Relaxed point defects in Bi3ScO6 (R-3)

Each is one defect in a periodic cell, named by the atoms that it adds and removes. Nearby atoms may have rearranged, and its site needn't be the most stable one. Unless it was free, the lattice is the bulk crystal's, which may come from another functional.

Pt in place of one Bi atom (Bi17O36PtSc6, charge +1), loosely relaxed in r2SCAN:
60
Lattice="5.1096 -8.8501 0 -5.1096 -8.8501 0 0 0 -10.6471" pbc="T T T"
Sc -0.099 -17.38 -10.584
O -1.295 -13.742 -9.98
O -0.499 -10.122 -10.011
O 1.694 -12.406 -9.94
O 3.371 -8.054 -9.394
O 0.812 -15.878 -9.325
Bi 0.934 -8.245 -9.297
Bi 1.76 -4.073 -9.284
O 0.59 -1.261 -9.252
Bi -2.473 -5.544 -9.218
Sc 0.023 -11.825 -8.849
Pt -0.96 -15.204 -8.523
Bi 3.724 -10.888 -8.482
Bi -2.687 -9.318 -8.464
O -0.744 -7.034 -8.547
O -0.54 -4.115 -8.342
O 2.07 -5.903 -8.11
O -1.884 -11.29 -7.859
O -0.006 -13.58 -7.725
O 1.265 -10.733 -7.719
Sc 0.082 -5.787 -7.074
O -0.502 -16.07 -6.699
O 3.938 -10.386 -6.436
O -3.315 -9.409 -6.417
O -1.602 -5.687 -5.852
Bi 0.74 -14.245 -5.769
O 0.622 -7.41 -5.818
Bi -2.467 -11.374 -5.664
Bi 1.541 -10.061 -5.713
O 1.023 -4.509 -5.675
Sc 5.092 -8.872 -5.395
Bi -1.496 -7.73 -5.014
Bi 2.447 -6.355 -5.014
O -0.625 -10.353 -4.909
O 1.66 -12.054 -4.844
Bi -0.845 -3.611 -4.836
O -0.967 -13.368 -4.693
O -3.912 -7.44 -4.355
O 3.35 -8.463 -4.288
O 0.587 -1.724 -4.13
Sc 0.003 -11.895 -3.527
O -1.253 -7.156 -2.968
O 1.809 -6.31 -2.926
O -0.513 -4.097 -2.735
O 0.748 -13.374 -2.221
O -1.686 -11.559 -2.224
O 1.004 -10.514 -2.238
Bi 2.677 -8.517 -2.22
Bi -3.525 -6.921 -2.244
Bi 0.832 -2.186 -2.025
Sc 0.006 -5.932 -1.756
O -0.716 -16.07 -1.497
Bi -1.651 -13.896 -1.545
Bi -0.851 -9.572 -1.433
Bi 2.401 -12.272 -1.345
O 4.088 -10.03 -1.18
O -3.483 -8.92 -1.2
O 0.591 -7.691 -0.67
O 1.328 -4.738 -0.651
O -1.841 -5.57 -0.61

Pt in place of one Bi atom (Bi17O36PtSc6, charge +3), loosely relaxed in r2SCAN:
60
Lattice="5.1096 -8.8501 0 -5.1096 -8.8501 0 0 0 -10.6471" pbc="T T T"
O -1.352 -12.985 -9.971
O 1.715 -12.396 -9.963
O -0.548 -9.969 -9.919
O -3.985 -7.114 -9.878
O 0.756 -1.46 -9.379
Bi -2.499 -5.486 -9.338
Bi 1.695 -4.025 -9.274
Bi 0.811 -7.961 -9.206
O 3.811 -8.291 -9.134
Sc -0.065 -11.684 -8.989
Bi 3.541 -10.807 -8.467
Bi -2.639 -9.377 -8.457
O -1.151 -7.05 -8.518
O 1.42 -5.996 -8.419
Pt -0.123 -15.871 -8.302
O -1.15 -4.211 -8.197
O 0.887 -14.272 -7.888
O -1.767 -11.323 -7.741
O 1.349 -10.741 -7.735
Sc -0.144 -5.789 -7.036
O -0.595 -15.896 -6.421
O 3.872 -10.252 -6.445
O -3.356 -9.421 -6.373
O 0.504 -7.434 -5.861
O 0.91 -4.52 -5.806
Bi -2.495 -11.354 -5.651
Bi 1.512 -10.059 -5.704
O -1.79 -5.717 -5.593
Bi 0.922 -14.244 -5.548
Sc -0.036 -0.072 -5.297
Bi 2.434 -6.298 -5.028
O 1.624 -12.136 -4.855
O -0.653 -10.368 -4.899
Bi -1.481 -7.83 -4.895
Bi -0.881 -3.572 -4.873
O -0.958 -13.462 -4.692
O 3.285 -8.433 -4.299
O -3.958 -7.273 -4.289
O 0.534 -1.725 -4.141
Sc -0.056 -11.886 -3.499
O 1.831 -6.29 -2.941
O -1.158 -7.324 -2.838
O -0.533 -4.145 -2.831
O -1.752 -11.696 -2.304
O 0.965 -10.5 -2.269
O 0.727 -13.374 -2.215
Bi 2.694 -8.438 -2.234
Bi -3.596 -6.907 -2.13
Bi 0.891 -2.314 -2.079
Sc 0.059 -5.892 -1.806
O -0.628 -16.22 -1.513
Bi -1.595 -13.734 -1.39
Bi 2.426 -12.192 -1.412
Bi -0.831 -9.439 -1.407
O -3.428 -9.058 -1.396
O 4.067 -10.156 -1.218
O 1.33 -4.633 -0.661
O 0.493 -7.631 -0.623
O -1.734 -5.385 -0.629
Sc -5.066 -8.818 -0.092

Pt in place of one Bi atom (Bi17O36PtSc6, charge -1), loosely relaxed in r2SCAN:
60
Lattice="5.1096 -8.8501 0 -5.1096 -8.8501 0 0 0 -10.6471" pbc="T T T"
Sc -0.039 -17.596 -10.587
O 1.714 -12.278 -10.005
O -0.444 -10.118 -9.978
O -1.329 -13.29 -9.731
O 3.203 -8.909 -9.652
O -3.738 -7.561 -9.709
O 0.612 -1.478 -9.355
Bi 1.011 -8.231 -9.238
Bi -2.515 -5.672 -9.247
Bi 1.478 -3.979 -9.153
Sc 0.02 -11.807 -8.826
Bi 3.493 -10.794 -8.564
Bi -2.638 -9.237 -8.553
O -0.594 -4.465 -8.459
O 1.805 -6.151 -8.402
O -1.042 -7.281 -8.345
Pt -1.237 -14.542 -8.083
O 0.562 -13.661 -7.754
O 1.306 -10.57 -7.734
O -1.643 -11.284 -7.649
Sc -0.012 -5.938 -7.102
O 3.775 -10.022 -6.527
O -3.383 -9.199 -6.501
O -0.724 -15.687 -6.407
O 0.993 -4.517 -5.862
O -1.657 -5.691 -5.793
Bi -2.404 -11.328 -5.678
Bi 1.606 -9.922 -5.681
O 0.642 -7.422 -5.74
Bi 0.787 -14.15 -5.62
Sc 5.059 -8.784 -5.407
Bi -1.534 -7.785 -4.956
Bi -0.853 -3.623 -4.976
Bi 2.442 -6.25 -4.942
O -1.044 -13.112 -4.787
O 1.679 -11.94 -4.795
O -0.71 -10.234 -4.749
O -3.9 -7.435 -4.271
O 0.416 -1.656 -4.257
O 3.3 -8.378 -4.242
Sc -0.009 -11.814 -3.484
O -0.506 -4.227 -2.961
O -1.209 -7.242 -2.9
O 1.905 -6.212 -2.766
O 0.701 -13.385 -2.249
O 1.005 -10.467 -2.203
Bi -3.542 -6.985 -2.15
Bi 0.821 -2.204 -2.205
O -1.613 -11.65 -2.09
Bi 2.72 -8.461 -2.149
Sc 0.013 -5.9 -1.753
O -3.508 -9.098 -1.47
O -0.66 -16.136 -1.385
Bi 2.414 -12.283 -1.378
O 4.127 -10.157 -1.398
Bi -0.805 -9.538 -1.362
Bi -1.64 -13.763 -1.289
O -1.792 -5.501 -0.665
O 0.551 -7.664 -0.615
O 1.259 -4.598 -0.559

Pt in place of one Bi atom (Bi17O36PtSc6, charge -3), loosely relaxed in r2SCAN:
60
Lattice="5.1096 -8.8501 0 -5.1096 -8.8501 0 0 0 -10.6471" pbc="T T T"
Sc 4.945 -8.797 -10.636
O -1.32 -12.933 -9.997
O 1.73 -12.208 -10.035
O -0.354 -9.985 -9.96
O -3.877 -7.438 -9.989
O 3.068 -8.884 -9.762
O 0.481 -1.469 -9.366
Bi 0.982 -8.231 -9.21
Bi -2.603 -5.412 -9.155
Bi 1.707 -4.029 -9.194
Sc 0 -11.721 -8.81
Bi 3.525 -10.797 -8.534
Bi -2.82 -9.016 -8.41
O 1.57 -6.008 -8.4
O -1.217 -7.262 -8.199
O -0.853 -4.325 -8.213
Pt 0.332 -16.114 -8.12
O 1.207 -10.253 -7.758
O -1.762 -11.496 -7.686
O 0.919 -13.122 -7.622
Sc -0.075 -5.916 -7.128
O 3.841 -10.111 -6.483
O -0.522 -15.892 -6.309
O -3.238 -9.372 -6.281
O 0.705 -7.471 -5.802
O 1.009 -4.588 -5.79
Bi 0.878 -14.083 -5.743
Bi -2.385 -11.41 -5.664
Bi 1.6 -9.881 -5.666
O -1.627 -5.718 -5.605
Sc -5.099 -8.836 -5.332
Bi 2.426 -6.297 -5.026
Bi -0.855 -3.623 -4.971
O -0.934 -13.144 -4.86
O -0.624 -10.289 -4.876
Bi -1.577 -7.801 -4.891
O 1.742 -11.978 -4.75
O 3.311 -8.437 -4.242
O 0.433 -1.743 -4.177
O -3.794 -7.599 -4.148
Sc 0.025 -11.805 -3.53
O 1.773 -6.3 -2.935
O -0.535 -4.207 -2.933
O -1.215 -7.308 -2.816
O -1.693 -11.668 -2.301
O 0.937 -10.372 -2.284
O 0.67 -13.338 -2.21
Bi 2.654 -8.444 -2.189
Bi -3.592 -7.027 -2.065
Bi 0.822 -2.26 -2.149
Sc 0.008 -5.892 -1.757
O -0.677 -16.179 -1.493
Bi -1.596 -13.67 -1.375
Bi 2.46 -12.281 -1.416
O 4.07 -10.19 -1.433
O -3.546 -9.127 -1.434
Bi -0.803 -9.444 -1.348
O 0.474 -7.67 -0.654
O -1.717 -5.326 -0.638
O 1.325 -4.674 -0.613

Pt in place of one Bi atom (Bi17O36PtSc6, charge -2, atomic moments summing to 0.9 μB), loosely relaxed in r2SCAN:
60
Lattice="5.1096 -8.8501 0 -5.1096 -8.8501 0 0 0 -10.6471" pbc="T T T"
O -1.315 -12.924 -9.951
O 1.758 -12.187 -10.041
O -0.414 -9.966 -9.966
O -4.085 -7.282 -9.987
O 3.071 -8.928 -9.774
O 0.5 -1.461 -9.34
Bi 0.98 -8.224 -9.232
Bi -2.563 -5.375 -9.189
Bi 1.653 -4.051 -9.194
Sc 0.02 -11.693 -8.832
Bi 3.517 -10.788 -8.515
Bi -2.718 -9.174 -8.426
O 1.571 -6.04 -8.393
O -0.802 -4.353 -8.25
Pt 0.24 -16.064 -8.191
O -1.202 -7.313 -8.184
O 1.231 -10.212 -7.775
O -1.737 -11.276 -7.708
O 0.949 -13.063 -7.611
Sc -0.078 -5.957 -7.126
O -0.43 -15.969 -6.379
O 3.825 -10.118 -6.447
O -3.265 -9.338 -6.336
O 0.706 -7.488 -5.777
O 1.01 -4.628 -5.763
Bi 0.923 -13.993 -5.722
Bi -2.389 -11.384 -5.658
Bi 1.599 -9.867 -5.665
O -1.643 -5.696 -5.62
Sc 0.005 -0.035 -5.275
Bi 2.402 -6.294 -5.009
Bi -0.822 -3.64 -4.957
O -0.956 -13.115 -4.9
Bi -1.599 -7.791 -4.888
O 1.718 -12.003 -4.759
O -0.676 -10.263 -4.825
O 3.304 -8.463 -4.254
O 0.518 -1.769 -4.175
O -3.807 -7.629 -4.136
Sc 0 -11.812 -3.516
O 1.779 -6.3 -2.945
O -0.507 -4.198 -2.916
O -1.233 -7.29 -2.822
O -1.699 -11.699 -2.279
O 0.947 -10.408 -2.272
O 0.649 -13.347 -2.205
Bi 2.652 -8.448 -2.205
Bi -3.598 -7.037 -2.072
Bi 0.851 -2.281 -2.122
Sc 0.003 -5.898 -1.755
O -0.682 -16.211 -1.513
Bi 2.467 -12.264 -1.439
O 4.072 -10.222 -1.446
Bi -0.817 -9.436 -1.375
O -3.52 -9.124 -1.367
Bi -1.555 -13.686 -1.325
O 0.49 -7.684 -0.69
O -1.714 -5.331 -0.634
O 1.313 -4.685 -0.586
Sc 4.929 -8.844 -0.012

Pt in place of one Bi atom (Bi17O36PtSc6, atomic moments summing to 0.9 μB), loosely relaxed in r2SCAN:
60
Lattice="5.1096 -8.8501 0 -5.1096 -8.8501 0 0 0 -10.6471" pbc="T T T"
Sc -0.023 -17.608 -10.591
O 1.715 -12.275 -9.982
O -0.409 -10.064 -9.985
O -1.347 -13.296 -9.683
O 3.215 -8.928 -9.653
O -3.757 -7.555 -9.681
O 0.638 -1.53 -9.38
Bi 0.995 -8.24 -9.26
Bi -2.505 -5.681 -9.246
Bi 1.438 -3.891 -9.18
Sc 0.017 -11.771 -8.843
Bi -2.633 -9.215 -8.56
Bi 3.476 -10.782 -8.544
O -0.572 -4.482 -8.465
O -1.018 -7.282 -8.353
O 1.886 -6.118 -8.359
Pt -1.245 -14.585 -8.094
O 0.493 -13.638 -7.773
O -1.659 -11.277 -7.67
O 1.286 -10.518 -7.734
Sc 0.011 -5.947 -7.093
O -0.771 -15.673 -6.507
O 3.764 -10.009 -6.511
O -3.374 -9.224 -6.494
O -1.633 -5.686 -5.792
O 0.999 -4.551 -5.816
Bi -2.422 -11.306 -5.687
Bi 1.602 -9.915 -5.662
O 0.648 -7.456 -5.739
Bi 0.828 -14.113 -5.619
Sc 5.073 -8.822 -5.379
Bi -1.534 -7.783 -4.953
Bi -0.848 -3.64 -4.969
Bi 2.43 -6.245 -4.902
O -1.019 -13.171 -4.781
O 1.637 -12.02 -4.848
O -0.716 -10.25 -4.756
O -3.923 -7.392 -4.288
O 0.448 -1.656 -4.257
O 3.313 -8.387 -4.243
Sc -0.032 -11.836 -3.469
O -1.202 -7.252 -2.897
O -0.526 -4.224 -2.948
O 1.911 -6.175 -2.756
O 0.7 -13.389 -2.231
O 1.014 -10.47 -2.239
Bi 2.742 -8.477 -2.154
Bi -3.564 -6.981 -2.158
Bi 0.84 -2.202 -2.199
O -1.62 -11.671 -2.09
Sc 0.003 -5.892 -1.754
O -3.494 -9.097 -1.461
O -0.652 -16.142 -1.371
Bi 2.413 -12.282 -1.365
O 4.129 -10.155 -1.411
Bi -0.802 -9.508 -1.394
Bi -1.651 -13.777 -1.265
O -1.799 -5.51 -0.654
O 0.545 -7.671 -0.641
O 1.244 -4.571 -0.562

Pt in place of one Bi atom (Bi17O36PtSc6, charge +2, atomic moments summing to 0.9 μB), loosely relaxed in r2SCAN:
60
Lattice="5.1096 -8.8501 0 -5.1096 -8.8501 0 0 0 -10.6471" pbc="T T T"
Sc -0.056 -17.394 -10.628
O -0.472 -10.105 -10.021
O -1.262 -13.73 -9.94
O 1.715 -12.414 -9.922
O 3.381 -7.86 -9.474
O 0.818 -15.867 -9.344
Bi 0.892 -8.292 -9.323
Bi 1.771 -4.067 -9.266
Bi -2.479 -5.557 -9.228
O 0.562 -1.234 -9.229
Sc 0.032 -11.817 -8.853
Pt -0.935 -15.184 -8.514
Bi 3.744 -10.935 -8.469
Bi -2.696 -9.315 -8.452
O -0.723 -7.065 -8.543
O -0.517 -4.12 -8.308
O 2.123 -5.838 -8.033
O -1.879 -11.29 -7.873
O 0.049 -13.587 -7.728
O 1.242 -10.677 -7.73
Sc 0.097 -5.809 -7.066
O -0.5 -16.067 -6.774
O 3.935 -10.38 -6.435
O -3.308 -9.416 -6.407
O 0.625 -7.438 -5.811
O -1.614 -5.687 -5.848
Bi 0.789 -14.2 -5.742
Bi -2.456 -11.381 -5.673
Bi 1.533 -10.079 -5.71
O 1.009 -4.543 -5.625
Sc -0.005 -0.045 -5.377
Bi -1.484 -7.748 -5.02
Bi 2.461 -6.345 -5.007
O 1.616 -12.14 -4.908
O -0.631 -10.37 -4.913
Bi -0.829 -3.631 -4.822
O -0.959 -13.399 -4.688
O -3.934 -7.38 -4.395
O 3.361 -8.477 -4.299
O 0.607 -1.708 -4.125
Sc -0.019 -11.914 -3.507
O -1.243 -7.177 -2.973
O 1.839 -6.3 -2.91
O -0.497 -4.099 -2.721
O 1.004 -10.519 -2.273
Bi -3.524 -6.898 -2.263
O 0.774 -13.382 -2.229
O -1.703 -11.603 -2.239
Bi 2.693 -8.527 -2.237
Bi 0.853 -2.195 -2.029
Sc 0.008 -5.945 -1.753
O -0.699 -16.077 -1.522
Bi -1.665 -13.916 -1.528
Bi -0.844 -9.556 -1.459
Bi 2.415 -12.275 -1.339
O 4.1 -10.03 -1.175
O -3.471 -8.912 -1.201
O 0.537 -7.738 -0.701
O -1.849 -5.572 -0.623
O 1.348 -4.806 -0.614
